Relaxed structures from a DFT study of B2H6 adsorbed on bare TiN(100)

They can include metastable forms and reference structures, such as a clean host or a free molecule. Learned potentials proposed many of the starting structures, and made any amorphous part.

A slab (B2H6N52Ti52), relaxed in r2SCAN+rVV10 with the first 52 atoms held:
112
Lattice="10.77 0 0 0 10.77 0 0 0 27" pbc="T T F"
N 0 0 5
Ti 2.071 0.414 5
N 4.142 0.828 5
Ti 6.213 1.243 5
N 8.285 1.657 5
Ti 10.356 2.071 5
N 1.657 2.485 5
Ti 3.728 2.9 5
N 5.799 3.314 5
Ti 7.87 3.728 5
N 9.941 4.142 5
Ti 1.243 4.557 5
N 3.314 4.971 5
Ti 5.385 5.385 5
N 7.456 5.799 5
Ti 9.527 6.213 5
N 0.828 6.628 5
Ti 2.9 7.042 5
N 4.971 7.456 5
Ti 7.042 7.87 5
N 9.113 8.285 5
Ti 0.414 8.699 5
N 2.485 9.113 5
Ti 4.557 9.527 5
N 6.628 9.941 5
Ti 8.699 10.356 5
Ti 0 0 7.112
N 2.071 0.414 7.112
Ti 4.142 0.828 7.112
N 6.213 1.243 7.112
Ti 8.285 1.657 7.112
N 10.356 2.071 7.112
Ti 1.657 2.485 7.112
N 3.728 2.9 7.112
Ti 5.799 3.314 7.112
N 7.87 3.728 7.112
Ti 9.941 4.142 7.112
N 1.243 4.557 7.112
Ti 3.314 4.971 7.112
N 5.385 5.385 7.112
Ti 7.456 5.799 7.112
N 9.527 6.213 7.112
Ti 0.828 6.628 7.112
N 2.9 7.042 7.112
Ti 4.971 7.456 7.112
N 7.042 7.87 7.112
Ti 9.113 8.285 7.112
N 0.414 8.699 7.112
Ti 2.485 9.113 7.112
N 4.557 9.527 7.112
Ti 6.628 9.941 7.112
N 8.699 10.356 7.112
N -0.001 -0.001 9.24
Ti 2.071 0.414 9.22
N 4.143 0.829 9.238
Ti 6.214 1.246 9.217
N 8.285 1.657 9.239
Ti 10.355 2.069 9.22
N 1.656 2.486 9.238
Ti 3.728 2.9 9.221
N 5.8 3.315 9.239
Ti 7.869 3.738 9.228
N 9.94 4.143 9.239
Ti 1.24 4.556 9.22
N 3.315 4.971 9.239
Ti 5.393 5.386 9.227
N 7.456 5.8 9.239
Ti 9.518 6.219 9.229
N 0.826 6.627 9.239
Ti 2.899 7.041 9.217
N 4.973 7.456 9.241
Ti 7.052 7.863 9.241
N 9.113 8.284 9.239
Ti 0.406 8.697 9.229
N 2.484 9.112 9.239
Ti 4.558 9.528 9.219
N 6.63 9.941 9.241
Ti 8.701 10.347 9.226
Ti -0.001 0.003 11.231
Ti 4.142 0.827 11.229
Ti 8.286 1.657 11.229
Ti 1.658 2.486 11.229
Ti 5.798 3.313 11.231
Ti 9.944 4.139 11.228
Ti 3.315 4.97 11.229
Ti 0.833 6.625 11.228
Ti 4.961 7.454 11.229
Ti 2.485 9.113 11.229
Ti 6.629 9.95 11.229
Ti 7.456 5.794 11.267
Ti 9.118 8.286 11.267
N 2.072 0.415 11.381
N 6.213 1.243 11.381
N 10.357 2.071 11.382
N 3.727 2.898 11.382
N 7.872 3.72 11.379
N 1.244 4.555 11.382
N 5.377 5.38 11.38
N 9.536 6.208 11.364
N 2.9 7.042 11.381
N 7.032 7.877 11.354
N 0.423 8.7 11.379
N 4.556 9.528 11.383
N 8.7 10.365 11.38
H 7.703 5.675 13.499
H 9.317 8.104 13.502
H 7.287 7.703 13.569
B 7.401 6.577 14.235
B 8.369 8.031 14.237
H 8.484 6.905 14.922
H 6.488 6.452 14.985
H 8.13 8.92 14.988

A slab (B2H6N52Ti52), relaxed in r2SCAN+rVV10 with the first 52 atoms held:
112
Lattice="10.77 0 0 0 10.77 0 0 0 27" pbc="T T F"
N 0 0 5
Ti 2.071 0.414 5
N 4.142 0.828 5
Ti 6.213 1.243 5
N 8.285 1.657 5
Ti 10.356 2.071 5
N 1.657 2.485 5
Ti 3.728 2.9 5
N 5.799 3.314 5
Ti 7.87 3.728 5
N 9.941 4.142 5
Ti 1.243 4.557 5
N 3.314 4.971 5
Ti 5.385 5.385 5
N 7.456 5.799 5
Ti 9.527 6.213 5
N 0.828 6.628 5
Ti 2.9 7.042 5
N 4.971 7.456 5
Ti 7.042 7.87 5
N 9.113 8.285 5
Ti 0.414 8.699 5
N 2.485 9.113 5
Ti 4.557 9.527 5
N 6.628 9.941 5
Ti 8.699 10.356 5
Ti 0 0 7.112
N 2.071 0.414 7.112
Ti 4.142 0.828 7.112
N 6.213 1.243 7.112
Ti 8.285 1.657 7.112
N 10.356 2.071 7.112
Ti 1.657 2.485 7.112
N 3.728 2.9 7.112
Ti 5.799 3.314 7.112
N 7.87 3.728 7.112
Ti 9.941 4.142 7.112
N 1.243 4.557 7.112
Ti 3.314 4.971 7.112
N 5.385 5.385 7.112
Ti 7.456 5.799 7.112
N 9.527 6.213 7.112
Ti 0.828 6.628 7.112
N 2.9 7.042 7.112
Ti 4.971 7.456 7.112
N 7.042 7.87 7.112
Ti 9.113 8.285 7.112
N 0.414 8.699 7.112
Ti 2.485 9.113 7.112
N 4.557 9.527 7.112
Ti 6.628 9.941 7.112
N 8.699 10.356 7.112
N 0 -0.001 9.239
Ti 2.063 0.413 9.229
N 4.141 0.827 9.239
Ti 6.215 1.243 9.219
N 8.286 1.656 9.241
Ti 10.358 2.062 9.226
N 1.657 2.485 9.24
Ti 3.728 2.9 9.22
N 5.8 3.314 9.238
Ti 7.871 3.731 9.218
N 9.942 4.143 9.239
Ti 1.242 4.555 9.22
N 3.313 4.971 9.238
Ti 5.385 5.385 9.221
N 7.457 5.801 9.24
Ti 9.526 6.224 9.228
N 0.827 6.628 9.239
Ti 2.897 7.041 9.22
N 4.972 7.456 9.239
Ti 7.05 7.871 9.227
N 9.113 8.286 9.239
Ti 0.406 8.705 9.229
N 2.483 9.113 9.239
Ti 4.556 9.526 9.217
N 6.63 9.941 9.241
Ti 8.709 10.348 9.241
Ti 4.142 0.828 11.229
Ti 8.286 1.666 11.229
Ti 1.657 2.488 11.231
Ti 5.8 3.312 11.229
Ti 9.943 4.142 11.229
Ti 3.315 4.971 11.229
Ti 7.455 5.798 11.231
Ti 0.831 6.624 11.228
Ti 4.972 7.455 11.229
Ti 2.49 9.11 11.228
Ti 6.618 9.939 11.229
Ti 0.006 0.001 11.267
Ti 9.113 8.28 11.266
N 2.08 0.416 11.379
N 6.213 1.244 11.383
N 10.357 2.081 11.38
N 3.729 2.9 11.381
N 7.87 3.728 11.381
N 1.244 4.556 11.382
N 5.384 5.384 11.382
N 9.53 6.206 11.379
N 2.901 7.04 11.382
N 7.034 7.865 11.38
N 0.423 8.693 11.364
N 4.557 9.527 11.381
N 8.689 10.362 11.353
H 9.366 8.164 13.502
H 0.215 10.593 13.491
H 8.955 10.191 13.562
B 9.069 9.07 14.235
B 10.037 10.524 14.227
H 10.155 9.4 14.915
H 9.8 0.646 14.975
H 8.159 8.95 14.989

A slab (B2H6N52Ti52), relaxed in r2SCAN+rVV10 with the first 52 atoms held:
112
Lattice="10.77 0 0 0 10.77 0 0 0 27" pbc="T T F"
N 0 0 5
Ti 2.071 0.414 5
N 4.142 0.828 5
Ti 6.213 1.243 5
N 8.285 1.657 5
Ti 10.356 2.071 5
N 1.657 2.485 5
Ti 3.728 2.9 5
N 5.799 3.314 5
Ti 7.87 3.728 5
N 9.941 4.142 5
Ti 1.243 4.557 5
N 3.314 4.971 5
Ti 5.385 5.385 5
N 7.456 5.799 5
Ti 9.527 6.213 5
N 0.828 6.628 5
Ti 2.9 7.042 5
N 4.971 7.456 5
Ti 7.042 7.87 5
N 9.113 8.285 5
Ti 0.414 8.699 5
N 2.485 9.113 5
Ti 4.557 9.527 5
N 6.628 9.941 5
Ti 8.699 10.356 5
Ti 0 0 7.112
N 2.071 0.414 7.112
Ti 4.142 0.828 7.112
N 6.213 1.243 7.112
Ti 8.285 1.657 7.112
N 10.356 2.071 7.112
Ti 1.657 2.485 7.112
N 3.728 2.9 7.112
Ti 5.799 3.314 7.112
N 7.87 3.728 7.112
Ti 9.941 4.142 7.112
N 1.243 4.557 7.112
Ti 3.314 4.971 7.112
N 5.385 5.385 7.112
Ti 7.456 5.799 7.112
N 9.527 6.213 7.112
Ti 0.828 6.628 7.112
N 2.9 7.042 7.112
Ti 4.971 7.456 7.112
N 7.042 7.87 7.112
Ti 9.113 8.285 7.112
N 0.414 8.699 7.112
Ti 2.485 9.113 7.112
N 4.557 9.527 7.112
Ti 6.628 9.941 7.112
N 8.699 10.356 7.112
N 0 -0.001 9.239
Ti 2.063 0.413 9.229
N 4.141 0.828 9.239
Ti 6.215 1.243 9.219
N 8.286 1.656 9.241
Ti 10.358 2.062 9.226
N 1.657 2.484 9.24
Ti 3.728 2.9 9.22
N 5.8 3.314 9.238
Ti 7.871 3.731 9.218
N 9.942 4.143 9.239
Ti 1.242 4.555 9.22
N 3.313 4.971 9.238
Ti 5.385 5.385 9.221
N 7.457 5.801 9.24
Ti 9.526 6.224 9.228
N 0.827 6.628 9.24
Ti 2.897 7.041 9.22
N 4.972 7.456 9.239
Ti 7.05 7.871 9.227
N 9.113 8.286 9.239
Ti 0.405 8.704 9.229
N 2.483 9.113 9.239
Ti 4.556 9.526 9.217
N 6.63 9.941 9.241
Ti 8.709 10.348 9.241
Ti 4.142 0.828 11.229
Ti 8.286 1.666 11.229
Ti 1.656 2.488 11.231
Ti 5.799 3.312 11.229
Ti 9.943 4.142 11.229
Ti 3.315 4.971 11.229
Ti 7.455 5.798 11.231
Ti 0.831 6.624 11.228
Ti 4.972 7.455 11.229
Ti 2.49 9.11 11.228
Ti 6.618 9.939 11.229
Ti 0.006 0.002 11.267
Ti 9.113 8.28 11.267
N 2.08 0.416 11.379
N 6.213 1.244 11.383
N 10.357 2.081 11.38
N 3.729 2.9 11.381
N 7.87 3.728 11.381
N 1.244 4.556 11.382
N 5.384 5.384 11.382
N 9.529 6.206 11.379
N 2.901 7.04 11.382
N 7.034 7.865 11.379
N 0.423 8.694 11.364
N 4.557 9.527 11.381
N 8.689 10.363 11.353
H 9.361 8.161 13.498
H 0.205 10.588 13.502
H 8.945 10.188 13.562
B 9.056 9.064 14.231
B 10.024 10.518 14.234
H 10.137 9.393 14.922
H 9.784 0.638 14.982
H 8.14 8.939 14.977

A slab (B2H6N52Ti52), relaxed in rev-vdW-DF2 with the first 52 atoms held:
112
Lattice="10.7851 0 0 0 10.7851 0 0 0 27.0378" pbc="T T F"
N 0 0 5.007
Ti 2.074 0.415 5.007
N 4.148 0.829 5.007
Ti 6.222 1.245 5.007
N 8.297 1.659 5.007
Ti 10.37 2.074 5.007
N 1.659 2.489 5.007
Ti 3.733 2.904 5.007
N 5.807 3.319 5.007
Ti 7.881 3.733 5.007
N 9.955 4.148 5.007
Ti 1.245 4.563 5.007
N 3.319 4.978 5.007
Ti 5.393 5.393 5.007
N 7.466 5.807 5.007
Ti 9.54 6.222 5.007
N 0.829 6.637 5.007
Ti 2.904 7.052 5.007
N 4.978 7.466 5.007
Ti 7.052 7.881 5.007
N 9.126 8.297 5.007
Ti 0.415 8.711 5.007
N 2.489 9.126 5.007
Ti 4.563 9.54 5.007
N 6.637 9.955 5.007
Ti 8.711 10.37 5.007
Ti 0 0 7.122
N 2.074 0.415 7.122
Ti 4.148 0.829 7.122
N 6.222 1.245 7.122
Ti 8.297 1.659 7.122
N 10.37 2.074 7.122
Ti 1.659 2.489 7.122
N 3.733 2.904 7.122
Ti 5.807 3.319 7.122
N 7.881 3.733 7.122
Ti 9.955 4.148 7.122
N 1.245 4.563 7.122
Ti 3.319 4.978 7.122
N 5.393 5.393 7.122
Ti 7.466 5.807 7.122
N 9.54 6.222 7.122
Ti 0.829 6.637 7.122
N 2.904 7.052 7.122
Ti 4.978 7.466 7.122
N 7.052 7.881 7.122
Ti 9.126 8.297 7.122
N 0.415 8.711 7.122
Ti 2.489 9.126 7.122
N 4.563 9.54 7.122
Ti 6.637 9.955 7.122
N 8.711 10.37 7.122
Ti 2.076 0.416 9.229
Ti 6.224 1.235 9.236
Ti 10.37 2.074 9.23
Ti 3.734 2.905 9.229
Ti 7.881 3.731 9.227
Ti 1.244 4.563 9.229
Ti 5.39 5.401 9.236
Ti 9.539 6.222 9.228
Ti 2.912 7.053 9.238
Ti 7.042 7.888 9.25
Ti 0.416 8.712 9.226
Ti 4.572 9.535 9.239
N 6.637 9.954 9.25
Ti 8.703 10.369 9.236
N 10.784 0 9.252
N 4.149 0.829 9.253
N 8.296 1.658 9.253
N 1.66 2.489 9.252
N 5.807 3.318 9.253
N 9.955 4.148 9.252
N 3.319 4.979 9.253
N 7.465 5.808 9.254
N 0.831 6.638 9.252
N 4.978 7.467 9.25
N 9.124 8.296 9.254
N 2.491 9.126 9.252
Ti -0.001 0.001 11.244
Ti 4.145 0.833 11.243
Ti 8.297 1.661 11.245
Ti 1.658 2.488 11.244
Ti 5.806 3.319 11.244
Ti 9.956 4.149 11.244
Ti 3.319 4.975 11.245
Ti 7.467 5.798 11.243
Ti 0.83 6.637 11.244
Ti 9.135 8.298 11.243
Ti 2.485 9.129 11.243
Ti 4.972 7.465 11.277
Ti 6.637 9.961 11.276
N 2.073 0.416 11.396
N 6.22 1.251 11.393
N 10.371 2.075 11.396
N 3.732 2.904 11.396
N 7.882 3.733 11.396
N 1.243 4.562 11.396
N 5.392 5.384 11.395
N 9.541 6.221 11.397
N 2.896 7.05 11.393
N 7.061 7.875 11.373
N 0.414 8.711 11.396
N 4.555 9.546 11.38
N 8.719 10.375 11.394
H 4.77 7.644 13.526
H 6.393 10.077 13.528
H 6.81 8.042 13.612
B 5.716 7.718 14.276
B 6.687 9.175 14.277
H 5.947 6.824 15.033
H 5.595 8.85 14.961
H 7.601 9.305 15.035

A slab (B2H6N52Ti52), relaxed in vdW-DF2 with the first 52 atoms held:
112
Lattice="11.0371 0 0 0 11.0371 0 0 0 27.6696" pbc="T T F"
N 0 0 5.124
Ti 2.122 0.424 5.124
N 4.245 0.849 5.124
Ti 6.367 1.274 5.124
N 8.491 1.698 5.124
Ti 10.613 2.122 5.124
N 1.698 2.547 5.124
Ti 3.821 2.972 5.124
N 5.943 3.396 5.124
Ti 8.065 3.821 5.124
N 10.188 4.245 5.124
Ti 1.274 4.67 5.124
N 3.396 5.094 5.124
Ti 5.519 5.519 5.124
N 7.641 5.943 5.124
Ti 9.763 6.367 5.124
N 0.849 6.792 5.124
Ti 2.972 7.217 5.124
N 5.094 7.641 5.124
Ti 7.217 8.065 5.124
N 9.339 8.491 5.124
Ti 0.424 8.915 5.124
N 2.547 9.339 5.124
Ti 4.67 9.763 5.124
N 6.792 10.188 5.124
Ti 8.915 10.613 5.124
Ti 0 0 7.288
N 2.122 0.424 7.288
Ti 4.245 0.849 7.288
N 6.367 1.274 7.288
Ti 8.491 1.698 7.288
N 10.613 2.122 7.288
Ti 1.698 2.547 7.288
N 3.821 2.972 7.288
Ti 5.943 3.396 7.288
N 8.065 3.821 7.288
Ti 10.188 4.245 7.288
N 1.274 4.67 7.288
Ti 3.396 5.094 7.288
N 5.519 5.519 7.288
Ti 7.641 5.943 7.288
N 9.763 6.367 7.288
Ti 0.849 6.792 7.288
N 2.972 7.217 7.288
Ti 5.094 7.641 7.288
N 7.217 8.065 7.288
Ti 9.339 8.491 7.288
N 0.424 8.915 7.288
Ti 2.547 9.339 7.288
N 4.67 9.763 7.288
Ti 6.792 10.188 7.288
N 8.915 10.613 7.288
Ti 2.124 0.425 9.447
Ti 10.613 2.122 9.448
Ti 3.821 2.973 9.447
Ti 8.065 3.818 9.445
Ti 1.274 4.669 9.447
Ti 9.762 6.367 9.446
Ti 0.425 8.915 9.444
N -0.001 -0.001 9.48
N 4.246 0.849 9.48
Ti 6.369 1.265 9.454
N 8.49 1.697 9.479
N 1.698 2.547 9.479
N 5.943 3.396 9.481
N 10.188 4.245 9.479
N 3.396 5.095 9.479
Ti 5.517 5.527 9.454
N 7.64 5.944 9.481
N 0.85 6.793 9.48
Ti 2.979 7.218 9.455
N 5.094 7.641 9.476
Ti 7.208 8.072 9.468
N 9.338 8.49 9.481
N 2.548 9.34 9.48
Ti 4.678 9.758 9.459
N 6.792 10.188 9.476
Ti 8.908 10.611 9.455
Ti 11.035 0.001 11.515
Ti 4.242 0.852 11.513
Ti 8.492 1.702 11.515
Ti 1.697 2.546 11.514
Ti 5.942 3.396 11.515
Ti 10.19 4.247 11.514
Ti 3.396 5.089 11.515
Ti 7.643 5.935 11.513
Ti 0.851 6.792 11.515
Ti 5.088 7.639 11.536
Ti 9.349 8.489 11.513
Ti 2.542 9.342 11.513
Ti 6.793 10.194 11.535
N 7.223 8.061 11.646
N 4.664 9.767 11.642
N 2.121 0.426 11.652
N 6.366 1.279 11.651
N 10.613 2.123 11.652
N 3.819 2.972 11.652
N 8.067 3.821 11.652
N 1.273 4.669 11.651
N 5.519 5.512 11.652
N 9.765 6.366 11.653
N 2.966 7.215 11.651
N 0.424 8.915 11.652
N 8.92 10.616 11.652
H 4.975 7.808 13.991
H 6.589 10.236 13.99
H 6.961 8.239 14.245
B 5.819 7.939 14.82
B 6.796 9.409 14.819
H 5.653 9.108 15.408
H 5.989 7.107 15.641
H 7.629 9.574 15.64
